Relaxed surfaces of Th2Ir2GaPt4 (R-3m)

Miller indices refer to the conventional cell with roughly a = 5.5 Å, c = 38.7 Å. A slab's termination, or an adsorbate's site, needn't be the most stable one. Unless it was free, the lattice is the bulk crystal's, which may come from another functional.

A (0001) slab (2 Ga, 4 Ir, 8 Pt and 4 Th atoms), relaxed in RPBE with the first 12 atoms held:
18
Lattice="5.5175 0 0 -2.7587 4.7783 0 0 0 26.5597" pbc="T T F"
Pt 0 0 6.478
Ga 0 3.186 6.533
Th 2.759 1.593 7.041
Ir 0 1.591 8.708
Ir -1.381 3.983 8.708
Ir 1.381 3.983 8.708
Th 2.759 1.593 10.479
Ga 0 0 10.856
Pt 0 3.186 10.88
Pt 0 1.576 13.081
Pt -1.394 3.99 13.081
Pt 1.394 3.99 13.081
Th 2.759 1.593 14.514
Ir 0 3.186 15.273
Th 0 0 16.246
Pt 2.759 0.028 17.39
Pt 1.404 2.375 17.39
Pt 4.114 2.375 17.39

A (0001) slab with H added as an adsorbate (2 Ga, 1 H, 4 Ir, 8 Pt and 4 Th atoms), relaxed in RPBE with the first 12 atoms held:
19
Lattice="5.5175 0 0 -2.7587 4.7783 0 0 0 26.5597" pbc="T T F"
Pt 2.759 0.028 6.681
Pt 1.404 2.375 6.681
Pt 4.114 2.375 6.681
Th 0 0 7.828
Ir 0 3.186 8.793
Th 2.759 1.593 9.596
Pt 0 1.576 10.978
Pt -1.394 3.99 10.978
Pt 1.394 3.99 10.978
Ga 0 0 13.204
Pt 0 3.186 13.179
Th 2.759 1.593 13.581
Ir -0.001 1.579 15.343
Ir -1.392 3.988 15.343
Ir 1.389 3.988 15.343
Th 2.762 1.594 17.103
Ga -0.002 3.185 17.457
Pt 2.755 4.777 17.67
H 2.714 4.763 19.282

A (0001) slab with CH3 added as an adsorbate (1 C, 2 Ga, 3 H, 4 Ir, 8 Pt and 4 Th atoms), relaxed in RPBE with the first 12 atoms held:
22
Lattice="5.5175 0 0 -2.7587 4.7783 0 0 0 26.5597" pbc="T T F"
Pt 2.759 0.028 6.681
Pt 1.404 2.375 6.681
Pt 4.114 2.375 6.681
Th 0 0 7.828
Ir 0 3.186 8.793
Th 2.759 1.593 9.596
Pt 0 1.576 10.978
Pt -1.394 3.99 10.978
Pt 1.394 3.99 10.978
Ga 0 0 13.204
Pt 0 3.186 13.179
Th 2.759 1.593 13.581
Ir 0 1.57 15.349
Ir -1.399 3.993 15.349
Ir 1.399 3.993 15.349
Th 2.759 1.593 17.052
Ga 0 3.185 17.415
Pt 2.759 4.777 17.713
C 2.759 4.768 19.834
H 0.887 0.501 20.237
H 4.63 0.501 20.237
H 2.759 3.743 20.232

A (0001) slab (2 Ga, 4 Ir, 8 Pt and 4 Th atoms), relaxed in RPBE with the first 12 atoms held:
18
Lattice="5.5175 0 0 -2.7587 4.7783 0 0 0 26.5597" pbc="T T F"
Pt 2.759 0.028 6.681
Pt 1.404 2.375 6.681
Pt 4.114 2.375 6.681
Th 0 0 7.828
Ir 0 3.186 8.793
Th 2.759 1.593 9.596
Pt 0 1.576 10.978
Pt -1.394 3.99 10.978
Pt 1.394 3.99 10.978
Ga 0 0 13.204
Pt 0 3.186 13.179
Th 2.759 1.593 13.581
Ir 0 1.591 15.353
Ir -1.381 3.983 15.352
Ir 1.381 3.983 15.352
Th 2.759 1.593 17.018
Ga 0 3.187 17.524
Pt 2.759 4.776 17.581
